Relaxed point defects in SSe3Mg4 (Cmmm)

Each is one defect in a periodic cell, named by the atoms that it adds and removes. Nearby atoms may have rearranged, and its site needn't be the most stable one. Unless it was free, the lattice is the bulk crystal's, which may come from another functional.

Mg in place of one Se atom (Mg25S6Se17, charge -4), relaxed in r2SCAN+rVV10:
48
Lattice="-5.3904 3.8125 -7.6241 5.3904 3.8125 -7.6241 0 -7.625 -7.6241" pbc="T T T"
Mg -0.038 1.857 -20.79
S -0.131 -0.106 -18.955
Se -2.694 -1.99 -17.22
Se 2.69 -1.868 -17.211
Mg 0.045 1.877 -17.202
Mg -0.036 -1.856 -17.076
Mg 2.674 0.039 -15.289
S 0.13 0.134 -15.344
Mg -2.536 0.087 -15.203
Se -0.02 3.817 -15.225
Mg -2.841 -1.936 -13.597
Mg -0.215 -1.906 -13.29
Se 2.641 -1.911 -13.343
Mg 0.004 1.837 -13.333
Se 2.694 1.875 -13.315
Se -2.692 2.07 -13.322
Mg 0.007 5.821 -13.342
Mg -2.701 -3.639 -11.588
Mg -2.644 -0.186 -11.632
Se 0.018 3.82 -11.453
Mg -2.731 3.861 -11.457
Mg 2.715 -3.875 -11.412
Mg 2.629 0.001 -11.433
Se 5.267 0.074 -11.37
Mg 2.743 3.788 -11.426
Se 0.09 -3.926 -11.327
S 0.093 0.093 -11.331
Mg -0.039 -1.851 -9.564
Se -2.698 1.86 -9.58
Se 2.682 1.899 -9.55
Se 2.693 -1.902 -9.511
Se -2.694 -1.82 -9.472
Mg 0.007 1.867 -9.528
Mg 0.047 -5.777 -9.406
Se -0.096 -3.705 -7.685
Mg -2.648 3.689 -7.654
Se 0.116 3.746 -7.668
S 5.264 3.691 -7.736
Mg 2.748 3.828 -7.681
Mg -2.664 -0.028 -7.614
S 0.01 0.012 -7.599
Mg 2.647 0.045 -7.63
Se 2.693 1.951 -5.776
Mg 0.014 -1.892 -5.727
Se -2.693 1.751 -5.725
Mg -0.006 1.881 -5.691
S -0.012 -0.011 -3.839
Mg -0.024 -1.862 -1.912

Mg in place of one Se atom (Mg25S6Se17, charge +3, atomic moments summing to 0.3 μB), loosely relaxed in r2SCAN+rVV10:
48
Lattice="-5.3904 3.8125 -7.6241 5.3904 3.8125 -7.6241 0 -7.625 -7.6241" pbc="T T T"
S 0.006 0.16 -19.221
Mg 0.14 -1.276 -17.371
Se -2.525 -1.968 -17.051
Se 2.638 -1.901 -17.115
Mg 0.02 1.997 -17.116
S 0.027 0.041 -15.263
Mg 2.785 -3.809 -15.22
Mg -2.618 0.048 -15.218
Mg 2.691 0.046 -15.224
Se 0.038 3.866 -15.191
Mg -3.159 -3.831 -15.027
Se -2.628 -1.922 -13.375
Se 2.639 -1.911 -13.392
Mg 0.016 -1.81 -13.332
Se -2.641 1.902 -13.277
Mg 0.035 1.868 -13.336
Se 2.709 1.905 -13.279
Mg -0.042 5.782 -13.305
Se 0.047 -3.885 -11.494
Mg 2.751 -3.762 -11.461
S 0.009 -0.107 -11.517
Mg -2.754 3.816 -11.457
Mg -2.652 -3.768 -11.437
Mg -2.64 -0.028 -11.444
Mg 2.7 -0.029 -11.446
Se -5.35 0.052 -11.394
Mg 2.741 3.804 -11.388
Se 0.025 3.882 -11.328
Mg 0.023 -2.021 -9.555
Mg 0.116 1.236 -9.604
Mg -0.026 -5.769 -9.531
Se -2.66 -1.881 -9.523
Se 2.711 -1.902 -9.527
Se 2.593 1.914 -9.461
Mg 5.334 1.936 -9.485
Se -2.483 1.973 -9.379
Mg -0.682 3.839 -8.856
S 5.278 3.813 -7.653
Se 0.041 -3.843 -7.629
Mg 2.705 -0.029 -7.567
S 0.03 -0.052 -7.519
Mg -2.629 -0.037 -7.545
Mg -0.031 -5.658 -5.738
Mg 0.032 -1.899 -5.687
Se -2.649 1.924 -5.68
Se 2.643 1.935 -5.708
Mg 0.004 1.657 -5.552
S 0.023 -0.052 -3.695

Mg in place of one Se atom (Mg25S6Se17, charge +1, atomic moments summing to 0.3 μB), relaxed in r2SCAN+rVV10:
48
Lattice="-5.3904 3.8125 -7.6241 5.3904 3.8125 -7.6241 0 -7.625 -7.6241" pbc="T T T"
S -0.018 0.081 -19.143
Mg -0.029 -1.468 -17.259
Se -2.721 -1.876 -17.137
Se 2.626 -1.904 -17.124
Mg 0.002 1.951 -17.137
S -0.012 0.108 -15.272
Mg -3.063 -3.715 -15.16
Mg -2.676 0.041 -15.236
Mg 2.648 0.033 -15.24
Se 0.032 3.845 -15.194
Mg -0.052 -1.88 -13.503
Se 2.646 -1.917 -13.387
Mg 5.341 -1.9 -13.363
Se -2.74 -1.87 -13.348
Se -2.668 1.923 -13.294
Mg 0.009 1.89 -13.309
Se 2.688 1.917 -13.305
Mg 0.003 5.752 -13.291
Mg -2.72 -3.787 -11.452
Se -0.021 -3.849 -11.537
Mg 2.678 -3.793 -11.46
S -0.003 -0.096 -11.526
Mg 2.702 -0.031 -11.469
Se -5.36 0.026 -11.42
Mg -2.654 0.011 -11.427
Mg -2.719 3.821 -11.393
Mg 2.737 3.818 -11.399
Se 0.012 3.839 -11.219
Mg -0.046 -5.744 -9.576
Mg 0 -1.97 -9.571
Mg 0.15 1.407 -9.639
Se -2.689 -1.89 -9.539
Se 2.693 -1.903 -9.547
Mg -5.358 1.95 -9.521
Se 2.746 1.857 -9.533
Se -2.582 1.973 -9.42
Mg -0.244 3.706 -8.21
Se -0.018 -3.829 -7.634
S 0.023 -0.122 -7.604
Mg -2.633 -0.014 -7.596
Mg 2.697 -0.023 -7.607
Mg 2.765 3.752 -7.611
S 5.303 3.82 -7.646
Mg 0.008 -1.888 -5.704
Mg 0.043 1.741 -5.721
Se -2.666 1.943 -5.728
Se 2.707 1.89 -5.702
S 0.008 -0.012 -3.794

Mg in place of one Se atom (Mg25S6Se17, charge -1, atomic moments summing to 0.3 μB), relaxed in r2SCAN+rVV10:
48
Lattice="-5.3904 3.8125 -7.6241 5.3904 3.8125 -7.6241 0 -7.625 -7.6241" pbc="T T T"
S -0.013 0.035 -19.067
Se -2.749 -1.852 -17.169
Se 2.746 -1.835 -17.18
Mg 0.029 -1.526 -17.07
Mg -0.002 1.957 -17.15
Mg -2.927 -3.807 -15.203
Mg -2.663 0.021 -15.243
Mg 2.674 0.03 -15.24
S -0.001 0.265 -15.227
Se -0.004 3.859 -15.2
Mg -0.009 -1.778 -13.589
Se 2.722 -1.873 -13.354
Mg 5.371 -1.936 -13.368
Se -2.756 -1.866 -13.336
Se -2.687 1.917 -13.314
Se 2.689 1.919 -13.315
Mg -0.013 5.73 -13.253
Mg 0 1.957 -13.247
Se 0.001 -3.797 -11.638
Mg -2.689 -3.807 -11.491
Mg 2.687 -3.813 -11.481
S -0.003 -0.041 -11.473
Mg 2.667 -0.014 -11.452
Mg -2.685 -0.006 -11.442
Se 5.382 -0.001 -11.446
Mg -2.718 3.817 -11.376
Mg 2.704 3.817 -11.374
Se -0.011 3.789 -11.165
Mg -0.005 -5.721 -9.633
Mg -0.003 -1.979 -9.62
Se -2.697 -1.914 -9.551
Se 2.692 -1.914 -9.553
Mg 0.039 1.517 -9.474
Se 2.753 1.849 -9.546
Se -2.744 1.855 -9.535
Mg -0.116 3.796 -7.946
Se 0.005 -3.846 -7.655
S 0.002 -0.259 -7.643
Mg -2.665 -0.019 -7.624
Mg 2.67 -0.024 -7.62
Mg 2.743 3.794 -7.62
S 5.346 3.812 -7.633
Mg 0.003 1.758 -5.918
Mg 0.001 -1.907 -5.701
Se -2.752 1.849 -5.688
Se 2.734 1.859 -5.696
S 0.003 0 -3.843
Mg 0 -1.863 -1.919

One Se vacancy (Mg48S12Se35, charge +2), relaxed in r2SCAN+rVV10:
95
Lattice="10.7809 -7.625 0 -10.7809 -7.625 0 0 -7.625 -11.4361" pbc="T T T"
Se -2.749 -17.12 -9.578
Se -8.032 -13.382 -9.577
Se -2.749 -13.382 -9.577
Se 2.75 -9.495 -9.577
Mg -0.021 -21.005 -9.517
Se 2.716 -17.165 -9.522
Mg 5.391 -17.178 -9.509
Mg 0.02 -17.122 -9.517
Mg 0.022 -13.38 -9.518
Se 2.717 -13.338 -9.522
Mg 5.391 -13.326 -9.509
Se 8.065 -13.337 -9.522
Se -2.715 -9.539 -9.522
Mg -0.02 -9.497 -9.518
Mg -5.39 -17.418 -9.358
Mg -5.39 -13.084 -9.36
Se -5.39 -15.251 -7.745
Se 0 -19.063 -7.634
Mg -2.644 -15.251 -7.629
S 0.002 -15.251 -7.643
Mg 2.658 -15.251 -7.617
Se 5.391 -15.25 -7.586
Mg 2.715 -11.45 -7.612
S 5.391 -11.487 -7.569
Mg 8.067 -11.45 -7.613
Mg -8.065 -11.426 -7.611
S -5.391 -11.39 -7.572
Mg -2.716 -11.426 -7.612
Se 0.001 -11.438 -7.633
Mg -2.657 -7.625 -7.617
S -0.001 -7.627 -7.643
Mg 2.644 -7.626 -7.629
Se -2.693 -17.154 -5.739
Mg 0 -17.097 -5.718
Mg 0.001 -13.404 -5.719
Se -8.089 -13.349 -5.739
Mg -5.39 -13.329 -5.747
Se -2.692 -13.348 -5.739
Se 2.693 -13.347 -5.698
Mg 5.391 -13.326 -5.692
Se -8.089 -9.528 -5.698
Mg -5.39 -9.547 -5.69
Se -2.691 -9.528 -5.698
Mg 0.001 -9.472 -5.717
Se 2.693 -9.529 -5.739
Mg 5.391 -9.55 -5.744
Mg 0 -5.78 -5.72
Se -2.693 -5.722 -5.698
S -5.39 -11.486 -3.865
S 5.39 -11.389 -3.868
Se 5.391 -7.626 -3.851
Mg -2.657 -15.25 -3.82
S -0.001 -15.25 -3.794
Mg 2.644 -15.25 -3.808
Mg -2.715 -11.45 -3.826
Mg -8.064 -11.45 -3.825
Se 0.001 -11.438 -3.803
Mg 2.715 -11.426 -3.824
Mg 8.066 -11.425 -3.825
Mg -2.643 -7.625 -3.808
S 0.002 -7.624 -3.794
Mg 2.658 -7.626 -3.82
Se 0 -3.813 -3.804
Se -5.39 -7.626 -3.692
Mg -5.39 -9.792 -2.076
Mg -5.39 -5.458 -2.079
Mg -0.02 -13.379 -1.919
Se 2.749 -13.381 -1.859
Se -2.715 -13.337 -1.914
Mg 5.391 -9.551 -1.927
Se -8.032 -9.494 -1.86
Se -2.749 -9.495 -1.86
Mg 0.022 -9.496 -1.919
Se 2.716 -9.539 -1.914
Se 8.065 -9.539 -1.914
Se -2.749 -5.756 -1.86
Mg 0.02 -5.754 -1.919
Se 2.716 -5.712 -1.914
Mg 5.391 -5.698 -1.927
Mg -0.021 -1.871 -1.919
S -5.39 -11.37 0.001
Mg -2.724 -11.449 0
Se 0 -11.438 0
Mg 2.725 -11.427 -0.001
Mg -8.413 -7.626 0
Mg -2.367 -7.626 -0.001
S 0.087 -7.626 0
Mg 2.699 -7.626 0
Se 5.391 -7.626 0
Mg 8.083 -7.625 0
S 10.694 -7.625 0
S -5.39 -3.881 -0.002
Mg -2.724 -3.802 0
Se 0 -3.813 0
Mg 2.726 -3.824 0

One S vacancy (Mg48S11Se36, charge +2), relaxed in r2SCAN+rVV10:
95
Lattice="10.7809 -7.625 0 -10.7809 -7.625 0 0 -7.625 -11.4361" pbc="T T T"
Se 0 -11.344 -11.434
Se -8.135 -13.384 -9.569
Se 8.135 -13.385 -9.569
Se -2.646 -9.492 -9.568
Se 2.646 -9.491 -9.568
Mg -5.369 -17.219 -9.517
Se -2.672 -17.168 -9.523
Se 2.672 -17.168 -9.523
Mg 5.37 -17.219 -9.517
Mg 0 -17.106 -9.515
Mg 0 -13.398 -9.511
Mg -5.368 -13.281 -9.517
Se -2.671 -13.333 -9.524
Se 2.671 -13.333 -9.524
Mg 5.369 -13.281 -9.517
Mg 0 -20.798 -9.311
Mg 0 -9.698 -9.31
S 0 -7.625 -7.701
Se -5.381 -15.251 -7.643
Mg -2.658 -15.25 -7.618
S 0 -15.251 -7.602
Mg 2.659 -15.25 -7.618
Se 5.381 -15.251 -7.643
Mg -8.033 -11.428 -7.611
S -5.39 -11.437 -7.637
Mg -2.748 -11.448 -7.612
Mg 2.749 -11.448 -7.612
S 5.39 -11.438 -7.637
Mg 8.034 -11.428 -7.612
Mg -2.686 -7.625 -7.627
Mg 2.687 -7.624 -7.627
Se 0 -18.996 -7.548
Se 0 -11.503 -7.547
Mg 0 -17.06 -5.698
Mg 0 -13.44 -5.701
Se -8.081 -13.346 -5.736
Mg -5.391 -13.313 -5.718
Se -2.7 -13.347 -5.698
Se 2.701 -13.347 -5.698
Mg 5.392 -13.313 -5.719
Se 8.082 -13.346 -5.736
Mg -5.391 -9.562 -5.717
Mg 5.392 -9.562 -5.718
Se -8.081 -9.529 -5.7
Se -2.7 -9.529 -5.738
Se 2.701 -9.529 -5.738
Se 8.082 -9.53 -5.7
Mg 0 -9.436 -5.735
Mg 0 -5.815 -5.738
Se 0 -11.372 -3.889
Se 0 -3.879 -3.888
Mg -2.686 -15.251 -3.809
Mg 2.687 -15.251 -3.809
Mg -8.033 -11.447 -3.824
S -5.39 -11.438 -3.799
Mg -2.748 -11.427 -3.824
Mg 2.749 -11.427 -3.824
S 5.39 -11.438 -3.799
Mg 8.034 -11.447 -3.825
Se -5.381 -7.624 -3.793
Mg -2.659 -7.625 -3.818
S 0 -7.624 -3.834
Mg 2.659 -7.625 -3.818
Se 5.381 -7.625 -3.793
S 0 -15.25 -3.734
Mg 0 -13.177 -2.126
Mg 0 -2.077 -2.125
Se -2.646 -13.384 -1.867
Se 2.646 -13.384 -1.867
Mg -5.368 -9.594 -1.919
Mg 5.369 -9.594 -1.919
Se -8.135 -9.491 -1.867
Se -2.671 -9.543 -1.912
Mg 0 -9.478 -1.924
Se 2.671 -9.542 -1.912
Se 8.135 -9.491 -1.867
Mg 0 -5.769 -1.921
Mg -5.37 -5.656 -1.918
Se -2.672 -5.707 -1.913
Se 2.672 -5.707 -1.913
Mg 5.37 -5.656 -1.918
Se 0 -11.532 -0.002
Mg -2.735 -11.43 0
Mg 2.735 -11.429 0
Mg -7.785 -7.625 0
Se -5.266 -7.625 0
Mg -2.593 -7.625 0
S 0 -7.625 0
Mg 2.594 -7.625 0
Se 5.267 -7.625 0
Mg 7.785 -7.625 0
S -5.39 -3.813 0
Mg -2.735 -3.821 0
Mg 2.736 -3.82 0
S 5.391 -3.813 0

One Mg vacancy (Mg47S12Se36, charge -2), relaxed in r2SCAN+rVV10:
95
Lattice="10.7809 -7.625 0 -10.7809 -7.625 0 0 -7.625 -11.4361" pbc="T T T"
Mg 0.055 -21.072 -9.586
Mg -5.439 -17.155 -9.572
Mg -5.439 -13.349 -9.572
Mg 0.056 -9.433 -9.586
Se -2.695 -17.169 -9.519
Se 2.694 -17.152 -9.549
Mg 5.392 -17.218 -9.529
Mg -0.002 -17.118 -9.528
Mg -0.002 -13.385 -9.528
Se 2.694 -13.352 -9.549
Se -8.078 -13.308 -9.484
Se -2.695 -13.335 -9.519
Mg 5.392 -13.286 -9.529
Se 8.083 -13.332 -9.519
Se 2.703 -9.572 -9.484
Se -2.698 -9.547 -9.519
Mg 2.664 -7.627 -7.69
Se -0.017 -19.065 -7.622
Se -5.378 -15.252 -7.603
Mg -2.66 -15.252 -7.634
S -0.005 -15.252 -7.629
Mg 2.661 -15.252 -7.644
Se 5.396 -15.252 -7.631
Mg -8.052 -11.467 -7.646
S -5.373 -11.436 -7.614
Mg -2.733 -11.439 -7.622
Se -0.017 -11.439 -7.622
Mg 2.728 -11.412 -7.646
S 5.407 -11.443 -7.614
Mg 8.048 -11.439 -7.622
Mg -2.652 -7.627 -7.638
S -0.006 -7.627 -7.613
Se 2.696 -17.152 -5.749
Se -2.692 -17.148 -5.718
Mg 0.008 -17.119 -5.718
Se -2.692 -13.356 -5.718
Mg 0.007 -13.384 -5.718
Se 2.695 -13.351 -5.748
Mg -5.394 -13.288 -5.716
Mg 5.386 -13.288 -5.722
Mg -5.394 -9.591 -5.722
Mg 5.387 -9.591 -5.716
Se -2.692 -9.523 -5.72
Mg 0.008 -9.495 -5.72
Se 2.696 -9.527 -5.689
Mg 0.008 -5.76 -5.72
Se -2.693 -5.731 -5.72
Se 2.696 -5.727 -5.689
Mg -2.652 -15.252 -3.8
S -0.006 -15.252 -3.825
Mg 2.728 -11.466 -3.791
Mg -8.052 -11.412 -3.791
S -5.374 -11.443 -3.824
Mg -2.733 -11.439 -3.815
Se -0.017 -11.44 -3.816
S 5.407 -11.436 -3.824
Mg 8.047 -11.439 -3.815
Se -5.378 -7.627 -3.835
Mg -2.66 -7.627 -3.804
S -0.005 -7.627 -3.809
Mg 2.661 -7.627 -3.793
Se 5.396 -7.627 -3.807
Se -0.017 -3.814 -3.815
Mg 2.664 -15.251 -3.747
Se 2.702 -13.306 -1.954
Se -8.078 -9.571 -1.953
Mg 0.055 -13.447 -1.852
Se -2.698 -13.332 -1.919
Mg 5.392 -9.593 -1.909
Mg -5.439 -9.53 -1.866
Se -2.695 -9.544 -1.919
Mg -0.002 -9.494 -1.91
Se 2.694 -9.526 -1.889
Se 8.083 -9.547 -1.919
Mg -0.002 -5.761 -1.91
Mg -5.44 -5.723 -1.865
Se -2.695 -5.709 -1.919
Se 2.694 -5.727 -1.888
Mg 5.392 -5.661 -1.909
Mg 0.055 -1.809 -1.854
Mg 2.731 -11.525 -0.001
Mg -2.733 -11.44 -0.001
Se -0.011 -11.431 -0.001
Se -5.302 -7.627 -0.001
Mg -2.69 -7.627 -0.001
S -0.02 -7.627 -0.001
Mg 2.655 -7.627 -0.001
Se 5.403 -7.627 -0.001
Mg 8.123 -7.627 -0.001
S 10.632 -7.627 -0.001
S -5.378 -3.805 -0.001
Mg -2.733 -3.814 -0.001
Se -0.011 -3.823 -0.001
S 5.403 -3.823 -0.001
Mg 2.732 -3.728 -0.001
